Relaxed structures: amorphous Al55Si36La9 oxynitride with 19% N

A learned potential made each cell by melting and quenching, and set its density. DFT then relaxed only the atoms.

A cell of the glass (Al18La3N9O40Si11), relaxed in r2SCAN:
81
Lattice="10.0384 0 0 0 10.0384 0 0 0 10.0384" pbc="T T T"
Al 9.047 7.211 0.007
Al 2.985 8.304 0.146
Si 10.026 3.169 0.159
N 7.698 6 0.231
O 8.861 0.782 0.307
O 0.853 4.564 0.541
N 1.244 2.015 0.671
Al 7.55 1.816 0.849
Al 0.444 0.276 0.934
O 5.674 9.387 0.917
Si 2.907 2.299 0.961
N 8.484 3.364 0.965
Al 4.533 5.274 1.069
O 3.223 3.844 1.509
Si 7.77 4.855 1.509
O 9.484 7.633 1.649
O 3.844 1.249 1.843
O 3.015 8.437 1.912
O 6.166 4.744 1.99
Si 5.184 0.318 2.082
Al 1.627 4.517 2.188
O 6.544 1.348 2.29
O 0.386 0.284 2.681
O 4.163 6.139 2.653
N 1.462 6.216 2.795
Si 9.82 6.673 2.9
Si 2.877 7.188 2.926
N 8.648 5.328 2.964
O 0.92 3.607 3.443
O 5.323 9.646 3.526
O 8.626 2.139 3.803
Al 7.183 0.946 3.928
Si 9.71 0.809 3.989
Al 9.329 3.826 4.004
La 6.046 5.871 4.236
O 9.676 7.354 4.378
O 3.032 7.556 4.488
N 8.439 9.806 4.519
Al 4.731 0.019 5.115
O 6.308 3.906 5.127
O 0.599 1.236 5.224
O 5.997 1.312 5.218
O 3.108 0.394 5.321
Si 8.843 8.365 5.329
O 2.606 2.95 5.677
O 9.568 4.259 5.739
La 1.897 4.974 5.77
O 7.44 7.618 5.811
Si 2.068 1.468 5.901
Si 6.258 2.67 6.151
Al 3.433 7.701 6.161
O 4.935 8.666 6.171
O 4.171 6.082 6.454
O 9.797 8.726 6.593
O 7.737 2.418 6.806
Al 6.355 8.136 7.12
O 5.109 2.632 7.243
Al 8.749 3.831 7.235
O 2.15 7.722 7.292
O 1.722 1.109 7.45
O 7.582 4.98 7.74
La 8.925 0.558 7.923
O 6.67 9.628 7.967
O 2.516 4.798 8.059
Al 0.647 8.146 8.152
Al 4.088 5.763 8.26
O 5.901 6.898 8.292
O 9.719 3.121 8.572
Al 2.54 0.574 8.854
Al 5.093 2.882 8.933
Si 6.719 5.595 8.946
O 8.955 8.504 8.902
O 0.394 6.583 9.021
O 3.958 9.522 9.047
Al 5.647 9.985 9.319
N 5.295 4.649 9.368
Al 1.77 5.61 9.404
O 3.543 2.111 9.477
O 6.22 1.678 9.659
N 1.426 9.334 9.657
N 3.356 6.474 9.93

A cell of the glass (Al17La3N10O39Si12), relaxed in r2SCAN:
81
Lattice="10.0666 0 0 0 10.0666 0 0 0 10.0666" pbc="T T T"
O 8.699 3.235 0.008
Si 0.535 9.946 0.092
O 2.792 4.776 0.155
La 5.083 3.299 0.342
Al 1.883 7.885 0.257
Si 3.748 0.334 0.389
N 2.209 9.701 0.408
Al 6.316 8.85 0.502
Al 8.096 1.387 0.669
O 6 5.553 0.84
Al 9.702 4.516 0.857
O 3.801 1.737 1.249
N 9.665 0.626 1.311
O 4.837 9.474 1.281
O 6.697 2.088 1.483
Si 2.37 5.199 1.678
O 7.187 7.917 1.653
N 1.98 6.844 1.778
O 8.677 5.399 2.061
Al 7.077 6.293 2.077
N 1.019 4.209 2.239
O 3.758 4.812 2.507
Si 9.856 0.232 3
La 5.434 0.864 3.146
Si 1.688 7.643 3.302
O 0.81 1.547 3.482
N 0.445 8.792 3.521
Si 0.99 3.116 3.617
Al 9.649 5.501 3.639
O 6.014 5.901 3.655
O 8.422 0.478 3.757
Si 4.634 4.917 3.863
O 3.058 8.167 3.983
O 5.18 3.403 4.117
O 9.725 3.808 4.417
O 5.786 9.111 4.361
N 1.051 6.405 4.478
O 8.367 6.356 4.479
O 3.545 0.803 4.804
O 2.174 3.477 4.788
O 3.87 5.492 5.147
Si 6.936 6.142 5.135
Al 3.061 9.259 5.323
Al 2.175 5.259 5.447
Al 0.215 8.029 5.42
Al 8.189 0.457 5.545
O 7.467 2.293 5.456
Al 6.047 3.246 5.673
Al 3.203 2.139 5.859
Al 9.038 2.999 5.896
Si 5.884 8.854 5.917
O 6.69 4.809 5.959
O 8.932 8.944 6.029
O 9.646 1.385 6.147
O 6.533 7.351 6.112
O 1.514 9.175 6.23
O 4.832 2.419 6.643
O 4.32 8.673 6.566
N 6.707 10.061 6.768
Al 0.884 0.639 7.074
O 2.139 1.792 7.114
O 9.893 6.754 7.12
O 1.874 5.177 7.311
N 9.234 4.005 7.417
Al 5.741 1.2 7.781
Si 0.182 5.347 7.83
La 8.403 8.444 8.217
O 6.81 2.65 8.422
Al 4.359 8.58 8.392
O 0.102 0.392 8.649
Si 8.02 3.76 8.607
O 4.768 5.231 8.581
Al 3.056 5.622 8.693
O 7.377 5.278 8.829
N 4.496 0.345 8.899
O 2.991 7.392 8.95
N 5.907 7.729 9.083
Si 5.992 6.06 9.308
O 0.223 5.38 9.47
O 7.387 0.018 9.843
O 0.189 8.308 9.95

A cell of the glass (Al18La3N9O40Si11), relaxed in r2SCAN:
81
Lattice="10.0384 0 0 0 10.0384 0 0 0 10.0384" pbc="T T T"
O 2.324 8.169 0.029
La 2.683 5.42 0.15
N 4.184 0.506 0.268
Al 9.99 2.094 0.379
O 4.379 3.233 0.569
N 8.574 1.08 0.703
Si 3.38 1.876 0.828
O 5.043 5.785 1.002
N 8.443 5.965 1.381
Al 5.454 9.352 1.407
Si 1.505 8.242 1.465
N 9.991 3.48 1.552
O 7.091 3.685 1.645
Al 5.44 4.293 1.71
O 9.961 8.264 1.653
O 6.231 0.882 1.883
O 7.347 8.837 1.923
Si 7.821 0.398 2
Si 8.574 4.402 1.961
O 1.919 6.689 2.013
Al 8.5 7.536 2.313
O 2.026 9.461 2.354
N 2.98 2.092 2.493
O 4.579 8.55 2.641
O 4.533 4.358 3.167
Al 0.484 3.283 3.299
Al 2.377 0.637 3.47
O 8.391 0.773 3.491
Si 3.37 3.354 3.585
O 1.953 4.363 3.693
O 9.021 4.362 3.658
Al 1.825 6.206 3.675
O 8.092 7.193 4.03
Si 4.172 8.381 4.138
O 1.008 1.73 4.182
O 3.01 7.241 4.452
O 0.413 6.647 4.58
O 3.554 9.878 4.687
Si 7.701 1.049 4.932
Al 8.896 5.678 4.921
O 6.703 2.306 4.998
O 3.713 2.801 5.04
O 5.355 7.724 5.043
O 0.951 9.448 5.232
O 6.881 9.728 5.394
Al 7.139 7.74 5.464
Si 0.656 0.961 5.665
Al 5.263 2.765 5.879
Al 0.564 7.874 5.88
N 9.077 1.411 5.993
O 7.454 5.894 6.001
O 9.763 4.8 6.317
Al 3.404 0.387 6.518
La 4.042 6.398 6.563
O 9.038 8.243 6.62
N 1.847 1.313 6.817
O 5.404 4.291 6.759
O 4.957 1.318 6.867
O 1.489 6.718 6.968
Al 5.86 9.754 7.038
Al 7.029 4.744 7.292
O 6.671 8.112 7.284
Si 0.699 5.337 7.465
N 4.072 9.01 7.461
Si 8.536 1.747 7.575
O 7.596 3.083 7.781
O 1.874 4.228 7.898
Si 8.098 8.725 7.907
N 7.57 0.36 8.014
Al 1.553 2.48 8.141
O 9.852 2.168 8.556
O 4.149 6.255 8.742
O 0.012 5.609 8.911
O 7.03 5.694 8.856
O 8.538 7.991 9.233
Al 3.792 9.004 9.295
Al 8.614 6.304 9.644
Al 5.639 6.59 9.643
La 6.433 1.888 9.802
O 1.949 2.175 9.925
O 5.394 8.305 9.973

A cell of the glass (Al17La2N9O39Si12), relaxed in r2SCAN:
79
Lattice="9.943 0 0 0 9.943 0 0 0 9.943" pbc="T T T"
O 5.89 2.711 0.075
O 2.222 0.106 0.34
O 1.259 7.459 0.281
O 8.012 4.675 0.355
Al 7.166 6.366 0.431
Si 6.332 1.123 0.521
Al 5.568 8.513 0.827
O 3.976 7.714 1.111
O 7.829 1.423 1.231
O 5.769 5.303 1.249
N 5.052 0.345 1.287
Al 6.719 3.85 1.256
Al 3.338 0.766 1.767
O 6.912 7.696 1.763
La 0.242 9.144 1.991
O 2.677 2.307 2.25
O 9.937 2.325 2.587
La 3.877 5.665 2.58
O 9.337 7.163 2.648
Si 8.318 1.941 2.731
O 1.506 4.589 2.712
N 7.21 3.21 2.9
Si 1.441 2.968 3.044
O 2.472 9.658 2.961
O 1.944 7.187 3.243
Al 0.578 6.028 3.404
Al 7.682 7.453 3.375
O 8.417 0.612 3.662
O 4.355 7.948 3.892
Si 2.773 8.401 3.971
O 7.612 5.941 4.138
O 5.356 4.808 4.328
Si 6.387 3.525 4.362
O 6.845 8.631 4.524
O 5.38 2.32 4.689
O 1.659 2.757 4.707
N 0.139 5.234 4.971
O 9.367 8.467 5.096
Si 5.342 8.36 5.217
O 3.062 5.316 5.281
Al 8.136 9.822 5.329
Si 8.443 5.288 5.355
O 2.304 8.667 5.442
N 7.6 3.782 5.604
Al 1.636 4.437 5.579
O 4.818 9.742 5.813
Al 4.688 5.433 5.892
Al 5.354 1.389 6.142
O 9.496 1.705 6.075
O 7.156 1.172 6.251
N 5.27 7.102 6.264
Al 1.266 1.85 6.379
Si 8.139 2.474 6.572
O 8.347 6.34 6.624
Si 9.228 7.719 6.552
O 1.7 3.483 7.111
Al 2.092 8.702 7.147
O 8.226 8.922 7.162
O 4.773 2.223 7.501
N 1.704 0.529 7.584
N 0.633 7.592 7.576
O 4.879 5.076 7.728
Al 4.92 6.937 8.004
O 8.193 2.954 8.092
O 3.374 7.977 8.303
Al 4.701 3.498 8.603
Si 1.671 3.795 8.803
Al 8.295 9.031 8.904
N 0.533 5.069 9.009
Si 0.323 6.75 9.042
Si 1.073 0.873 9.119
Al 9.177 3.742 9.29
N 0.716 2.506 9.427
O 3.169 3.87 9.386
O 5.989 7.306 9.354
O 8.678 7.282 9.523
O 6.828 9.803 9.512
O 9.707 9.882 9.598
Al 2.783 8.268 9.941

A cell of the glass (Al18La3N9O40Si11), relaxed in r2SCAN:
81
Lattice="10.0384 0 0 0 10.0384 0 0 0 10.0384" pbc="T T T"
Si 2.189 2.704 0.082
N 9.907 5.327 0.12
Si 9.023 6.804 0.219
Al 6.294 5.591 0.338
N 3.315 1.454 0.422
Al 3.587 7.379 0.649
O 6.897 9.129 0.752
O 5.78 2.143 0.992
Al 2.122 0.064 1.27
N 8.809 2.376 1.277
Al 9.969 3.963 1.336
O 4.909 6.266 1.312
O 1.608 3.311 1.503
O 9.424 7.685 1.472
Al 7.111 2.972 1.796
O 6.865 4.749 1.818
Al 4.378 1.531 2.038
N 2.66 8.323 2.01
O 0.547 10.002 2.327
Al 0.746 8.181 2.418
Al 6.647 9.108 2.449
Al 9.199 0.993 2.65
O 5.086 9.954 2.683
O 4.272 3.186 2.845
Al 5.927 5.969 2.824
O 2.881 0.862 2.875
O 9.81 4.735 2.865
O 6.55 7.529 3.251
Al 3.553 9.275 3.351
N 7.9 9.963 3.439
O 6.674 2.526 3.579
La 2.048 2.992 3.885
O 0.209 7.259 3.91
Si 5.324 3.357 4.07
O 9.265 2.01 4.187
Si 9.976 5.622 4.178
N 5.729 4.964 4.362
Al 7.548 1.248 4.688
O 8.454 5.701 4.91
O 3.346 8.815 5.022
N 1.143 4.905 5.064
La 8.302 8.257 5.117
O 4.484 2.553 5.219
O 1.531 1.155 5.312
Si 6.928 5.389 5.505
Al 9.974 1.625 5.792
N 6.423 0.991 6.131
O 6.554 6.848 6.077
Al 2.368 9.888 6.092
O 8.785 0.391 6.159
Si 4.915 1.57 6.497
O 7.074 4.192 6.589
Si 1.1 4.26 6.598
O 0.007 3.079 6.731
O 2.587 3.544 6.801
O 3.768 0.531 6.937
La 4.585 7.654 6.976
O 1.247 9.015 7.063
O 4.29 5.486 7.531
Al 7.533 0.455 7.598
O 1.059 5.44 7.687
N 5.016 2.769 7.848
Si 3.724 4.035 7.851
O 6.962 8.694 7.939
Si 6.667 3.458 7.965
O 7.771 2.314 8.355
Al 0.436 9.178 8.593
O 9.038 0.232 8.762
O 5.875 0.485 8.9
O 9.935 7.44 8.938
Si 0.988 6.1 9.132
O 6.419 4.391 9.209
O 0.808 2.382 9.345
O 3.074 3.856 9.345
O 4.769 8.13 9.437
Si 6.2 8.981 9.378
Al 4.892 1.751 9.521
Al 9.175 1.843 9.491
O 2.406 6.614 9.652
O 1.474 9.552 9.849
O 7.466 6.755 9.933

A cell of the glass (Al17La3N10O39Si12), relaxed in r2SCAN:
81
Lattice="10.0666 0 0 0 10.0666 0 0 0 10.0666" pbc="T T T"
Al 2.152 0.439 0.005
N 2.909 2.1 0.003
O 0.142 3.321 0.039
O 5.761 1.391 0.138
Si 1.782 3.392 0.132
O 1.733 7.45 0.062
Al 3.476 7.879 0.059
Si 8.291 6.688 0.438
Si 4.565 2.521 0.573
O 8.478 5.073 0.767
Al 5.24 5.575 0.842
O 6.587 6.858 0.893
O 1.256 9.839 1.374
N 9.115 7.704 1.545
Al 0.853 8.046 1.471
N 7.078 9.51 1.515
Al 9.818 4.263 1.732
N 4.323 8.279 1.694
O 1.685 3.754 1.775
Si 5.979 8.218 1.813
O 4.274 2.75 2.164
O 4.807 5.521 2.535
O 8.957 2.947 2.588
Si 8.213 8.666 2.644
O 1.785 7.525 2.933
Al 2.915 3.48 3.021
O 10.056 5.364 3.026
La 0.407 0.993 3.227
O 6.757 7.898 3.296
Al 3.348 8.311 3.266
N 9.186 9.247 3.889
Si 4.279 5.642 4.04
Al 1.121 6.181 3.977
O 2.91 9.833 3.985
O 7.312 1.895 4.136
Si 8.304 3.179 4.077
O 2.335 2.216 4.158
N 2.679 4.998 4.207
N 4.257 7.291 4.644
O 7.683 4.51 4.693
O 4.769 1.64 4.757
Si 3.273 1.064 4.872
O 9.641 2.793 5.005
O 4.953 4.607 5.121
Si 6.288 1.26 5.233
Al 6.124 8.047 5.294
O 6.402 9.759 5.317
O 0.427 6.964 5.458
Al 9.201 8.235 5.463
Al 3.024 4.381 6.017
N 7.669 7.296 6.048
Al 7.807 5.47 6.184
O 2.851 0.865 6.403
Si 3.777 7.375 6.391
Si 10.043 3.332 6.5
Al 5.619 3.679 6.486
O 6.494 2.163 6.575
O 1.47 3.846 6.574
O 5.183 7.905 6.888
O 2.486 8.243 6.889
O 9.209 4.659 7.005
O 3.267 5.919 6.985
O 9.103 9.223 7.108
O 4.072 3.625 7.3
O 6.655 4.773 7.349
O 9.529 2.179 7.499
Al 2.563 9.8 7.654
Al 7.718 8.108 7.831
La 0.799 6.413 7.99
Al 9.49 0.56 8.159
O 1.106 0.248 8.605
Al 3.959 4.805 8.69
N 8.644 6.906 8.882
O 6.72 9.161 8.871
La 7.825 3.485 9.038
O 3.359 9.442 9.242
O 2.255 4.633 9.259
O 8.31 0.987 9.482
O 4.284 6.397 9.599
Si 6.938 0.206 10.023
N 5.173 3.996 9.957
